Relaxed crystal structures

Ga2IrO5 (R-3m), relaxed in r2SCAN:
{"group": "R-3m", "cell": {"a": 3.037, "c": 38.442}, "sites": [["Ga", "6c", 0, 0, 0.1305], ["Ir", "3a", 0, 0, 0], ["O", "3b", 0, 0, 0.5], ["O", "6c", 0, 0, 0.2209], ["O", "6c", 0, 0, 0.3087]]}

Ga2IrO5 (P2/m), relaxed in r2SCAN:
{"group": "P2/m", "cell": {"a": 11.255, "b": 3.111, "c": 10.345, "beta": 99.55}, "sites": [["Ir", "1a", 0, 0, 0], ["Ir", "1d", 0.5, 0, 0], ["Ir", "2n", 0.4165, 0.5, 0.6904], ["Ga", "2n", 0.0843, 0.5, 0.3021], ["Ga", "2m", 0.3258, 0, 0.3897], ["Ga", "2m", 0.1489, 0, 0.6073], ["Ga", "2n", 0.2638, 0.5, 0.0875], ["O", "2m", 0.151, 0, 0.4263], ["O", "2n", 0.257, 0.5, 0.2655], ["O", "2m", 0.0452, 0, 0.1907], ["O", "2n", 0.3626, 0.5, 0.5006], ["O", "2n", 0.0725, 0.5, 0.6408], ["O", "2m", 0.3298, 0, 0.0392], ["O", "2m", 0.3038, 0, 0.7022], ["O", "2n", 0.1111, 0.5, 0.9895], ["O", "2n", 0.4637, 0.5, 0.8808], ["O", "2m", 0.5246, 0, 0.6787]]}

Ga2IrO5 (P-1), relaxed in r2SCAN:
{"group": "P-1", "cell": {"a": 7.645, "b": 8.28, "c": 6.134, "alpha": 90.72, "beta": 104.99, "gamma": 105.2}, "sites": [["Ir", "2i", 0.3192, 0.7035, 0.4444], ["Ir", "2i", 0.3074, 0.7046, 0.943], ["Ga", "2i", 0.1261, 0.3804, 0.609], ["Ga", "2i", 0.1046, 0.9146, 0.157], ["Ga", "2i", 0.286, 0.0553, 0.6999], ["Ga", "2i", 0.2857, 0.3322, 0.165], ["O", "2i", 0.0975, 0.1392, 0.1263], ["O", "2i", 0.1337, 0.6837, 0.1462], ["O", "2i", 0.2764, 0.459, 0.92], ["O", "2i", 0.2889, 0.9349, 0.9507], ["O", "2i", 0.0918, 0.1565, 0.6651], ["O", "2i", 0.122, 0.6294, 0.6191], ["O", "2i", 0.2863, 0.4554, 0.4195], ["O", "2i", 0.296, 0.9383, 0.4469], ["O", "2i", 0.5101, 0.2677, 0.2443], ["O", "2i", 0.5018, 0.243, 0.7554]]}

Ga2IrO5 (C2/c), relaxed in r2SCAN:
{"group": "C2/c", "cell": {"a": 9.836, "b": 5.208, "c": 6.891, "beta": 110.44}, "sites": [["Ir", "4a", 0, 0, 0], ["Ga", "8f", 0.1345, 0.5155, 0.2186], ["O", "4e", 0, 0.1938, 0.25], ["O", "8f", 0.0827, 0.6533, 0.4492], ["O", "8f", 0.1894, 0.1554, 0.652]]}

Ga2IrO5 (C2/m), relaxed in r2SCAN:
{"group": "C2/m", "cell": {"a": 88.566, "b": 3.128, "c": 6.15, "beta": 96.39}, "sites": [["Ir", "2a", 0, 0, 0], ["Ir", "2d", 0, 0.5, 0.5], ["Ir", "4i", 0.0361, 0.5, 0.0582], ["Ir", "4i", 0.0366, 0, 0.559], ["Ir", "4i", 0.0721, 0, 0.1165], ["Ir", "4i", 0.0734, 0.5, 0.6185], ["O", "4i", 0, 0.5, 0.1908], ["O", "4i", 0.0141, 0, 0.5225], ["O", "4i", 0.0223, 0, 0.0361], ["O", "4i", 0.0365, 0.5, 0.3681], ["O", "4i", 0.0364, 0.5, 0.7494], ["O", "4i", 0.0499, 0, 0.0801], ["O", "4i", 0.0592, 0, 0.5958], ["O", "4i", 0.0726, 0.5, 0.3088], ["O", "4i", 0.0727, 0.5, 0.9259], ["O", "4i", 0.0879, 0, 0.642], ["Ga", "4i", 0.1098, 0, 0.6654], ["O", "4i", 0.1123, 0.5, 0.894], ["O", "4i", 0.1126, 0.5, 0.4716], ["Ga", "4i", 0.1057, 0.5, 0.1759], ["O", "4i", 0.0948, 0, 0.1538], ["Ga", "4i", 0.1344, 0.5, 0.9611], ["O", "4i", 0.1328, 0, 0.7358], ["O", "4i", 0.1321, 0, 0.1731], ["Ga", "4i", 0.1411, 0, 0.4642], ["O", "4i", 0.1526, 0.5, 0.4861], ["Ga", "4i", 0.1741, 0.5, 0.5031], ["O", "4i", 0.1759, 0, 0.7437], ["O", "4i", 0.1757, 0, 0.3034], ["Ga", "4i", 0.1672, 0, 0.0116], ["O", "4i", 0.1559, 0.5, 0.9911], ["Ga", "4i", 0.198, 0, 0.8145], ["O", "4i", 0.1963, 0.5, 0.5749], ["O", "4i", 0.1966, 0.5, 0.0159], ["Ga", "4i", 0.2052, 0.5, 0.3081], ["O", "4i", 0.2165, 0, 0.331], ["Ga", "4i", 0.2381, 0, 0.3438], ["O", "4i", 0.2398, 0.5, 0.585], ["O", "4i", 0.2394, 0.5, 0.1433], ["Ga", "4i", 0.2308, 0.5, 0.8512], ["O", "4i", 0.2195, 0, 0.8284]]}

Ga2IrO5 (C2/c), relaxed in r2SCAN:
{"group": "C2/c", "cell": {"a": 62.004, "b": 4.858, "c": 5.301, "beta": 90.18}, "sites": [["Ir", "4c", 0.25, 0.25, 0], ["Ir", "8f", 0.2903, 0.2501, 0.36], ["Ir", "8f", 0.3304, 0.2511, 0.72], ["O", "8f", 0.2616, 0.5708, 0.8128], ["O", "8f", 0.2788, 0.071, 0.0471], ["O", "8f", 0.3015, 0.5756, 0.1762], ["O", "8f", 0.3193, 0.0718, 0.4071], ["O", "8f", 0.341, 0.5747, 0.5371], ["O", "8f", 0.3613, 0.0923, 0.7486], ["Ga", "8f", 0.368, 0.2486, 0.0907], ["O", "8f", 0.3814, 0.5553, 0.8637], ["Ga", "8f", 0.3936, 0.2559, 0.6468], ["O", "8f", 0.3987, 0.0945, 0.9992], ["O", "8f", 0.4223, 0.5974, 0.1775], ["Ga", "8f", 0.4275, 0.753, 0.5302], ["O", "8f", 0.4403, 0.0545, 0.31], ["Ga", "8f", 0.4532, 0.7511, 0.0891], ["O", "8f", 0.4586, 0.5983, 0.4421], ["O", "8f", 0.4818, 0.0978, 0.6177], ["Ga", "8f", 0.4872, 0.2518, 0.9707], ["O", "4e", 0, 0.9455, 0.25]]}

Ga2IrO5 (C2/c), relaxed in r2SCAN:
{"group": "C2/c", "cell": {"a": 12.464, "b": 4.904, "c": 5.298, "beta": 99.83}, "sites": [["Ir", "4c", 0.25, 0.25, 0], ["Ga", "8f", 0.4367, 0.2514, 0.4484], ["O", "8f", 0.298, 0.5802, 0.8397], ["O", "8f", 0.4065, 0.0949, 0.0896], ["O", "4e", 0, 0.0571, 0.25]]}

Ga2IrO5 (P2/m), relaxed in r2SCAN:
{"group": "P2/m", "cell": {"a": 14.429, "b": 3.111, "c": 16.041, "beta": 105.33}, "sites": [["Ir", "1a", 0, 0, 0], ["Ir", "1g", 0.5, 0, 0.5], ["Ir", "2n", 0.3689, 0.5, 0.8898], ["Ir", "2m", 0.4068, 0, 0.0945], ["Ir", "2n", 0.4425, 0.5, 0.2979], ["Ga", "2n", 0.0351, 0.5, 0.2012], ["Ga", "2m", 0.2193, 0, 0.3008], ["Ga", "2m", 0.0512, 0, 0.4003], ["Ga", "2n", 0.2033, 0.5, 0.1035], ["Ga", "2n", 0.1488, 0.5, 0.5928], ["Ga", "2m", 0.3327, 0, 0.6901], ["Ga", "2m", 0.1634, 0, 0.7883], ["Ga", "2n", 0.2948, 0.5, 0.4901], ["O", "2m", 0.073, 0, 0.29], ["O", "2n", 0.1803, 0.5, 0.2128], ["O", "2m", 0.0186, 0, 0.1258], ["O", "2n", 0.2239, 0.5, 0.3773], ["O", "2n", 0.9814, 0.5, 0.402], ["O", "2m", 0.2643, 0, 0.0883], ["O", "2n", 0.0921, 0.5, 0.0143], ["O", "2m", 0.1838, 0, 0.6778], ["O", "2n", 0.288, 0.5, 0.6044], ["O", "2m", 0.1398, 0, 0.5079], ["O", "2n", 0.3442, 0.5, 0.7641], ["O", "2n", 0.0987, 0.5, 0.7961], ["O", "2m", 0.3618, 0, 0.495], ["O", "2m", 0.2765, 0, 0.8771], ["O", "2n", 0.3878, 0.5, 0.0151], ["O", "2m", 0.4562, 0, 0.8996], ["O", "2n", 0.4196, 0.5, 0.1735], ["O", "2n", 0.4751, 0.5, 0.422], ["O", "2m", 0.3519, 0, 0.2924], ["O", "2m", 0.4678, 0, 0.6939]]}

Ga2IrO5 (C2/m), relaxed in r2SCAN:
{"group": "C2/m", "cell": {"a": 17.517, "b": 3.099, "c": 6.23, "beta": 100.81}, "sites": [["Ir", "2a", 0, 0, 0], ["Ir", "2d", 0, 0.5, 0.5], ["Ga", "4i", 0.1858, 0, 0.5856], ["Ga", "4i", 0.1735, 0.5, 0.077], ["O", "4i", 0.0032, 0.5, 0.1952], ["O", "4i", 0.0749, 0, 0.5434], ["O", "4i", 0.1155, 0, 0.0384], ["O", "4i", 0.1956, 0.5, 0.389], ["O", "4i", 0.2118, 0.5, 0.8136]]}

Ga2IrO5 (P2/m), relaxed in r2SCAN+rVV10:
{"group": "P2/m", "cell": {"a": 11.232, "b": 3.103, "c": 10.287, "beta": 99.37}, "sites": [["Ir", "1a", 0, 0, 0], ["Ir", "1d", 0.5, 0, 0], ["Ir", "2n", 0.4161, 0.5, 0.691], ["Ga", "2n", 0.0855, 0.5, 0.3025], ["Ga", "2m", 0.3259, 0, 0.3892], ["Ga", "2m", 0.1487, 0, 0.6089], ["Ga", "2n", 0.2625, 0.5, 0.0862], ["O", "2m", 0.1523, 0, 0.4275], ["O", "2n", 0.2584, 0.5, 0.2657], ["O", "2m", 0.0479, 0, 0.1915], ["O", "2n", 0.3632, 0.5, 0.5017], ["O", "2n", 0.0716, 0.5, 0.6411], ["O", "2m", 0.3294, 0, 0.0381], ["O", "2m", 0.303, 0, 0.705], ["O", "2n", 0.111, 0.5, 0.9863], ["O", "2n", 0.4633, 0.5, 0.8809], ["O", "2m", 0.5251, 0, 0.6793]]}

Ga2IrO5 (C2/c), relaxed in r2SCAN+rVV10:
{"group": "C2/c", "cell": {"a": 12.403, "b": 4.9, "c": 5.281, "beta": 99.61}, "sites": [["Ir", "4c", 0.25, 0.25, 0], ["Ga", "8f", 0.4366, 0.2513, 0.4492], ["O", "8f", 0.2977, 0.5812, 0.8405], ["O", "8f", 0.4066, 0.0952, 0.0897], ["O", "4e", 0, 0.057, 0.25]]}

Ga2IrO5 (P21/c), relaxed in r2SCAN:
{"group": "P2_1/c", "cell": {"a": 24.811, "b": 4.86, "c": 5.301, "beta": 92.28}, "sites": [["Ga", "4e", 0.0425, 0.0009, 0.3178], ["Ga", "4e", 0.1068, 0.0031, 0.772], ["Ga", "4e", 0.1914, 0.5058, 0.9055], ["Ga", "4e", 0.2555, 0.0015, 0.8623], ["Ir", "4e", 0.3495, 0.5011, 0.0103], ["Ir", "4e", 0.4496, -0.0001, 0.1702], ["O", "4e", 0.029, 0.6515, 0.1683], ["O", "4e", 0.0748, 0.1955, 0.0453], ["O", "4e", 0.1196, 0.6527, 0.9218], ["O", "4e", 0.1787, 0.1555, 0.7554], ["O", "4e", 0.2221, 0.6948, 0.6286], ["O", "4e", 0.2721, 0.1576, 0.5233], ["O", "4e", 0.323, 0.6749, 0.3225], ["O", "4e", 0.3771, 0.1775, 0.2024], ["O", "4e", 0.4219, 0.6734, 0.9818], ["O", "4e", 0.4782, 0.177, 0.8614]]}
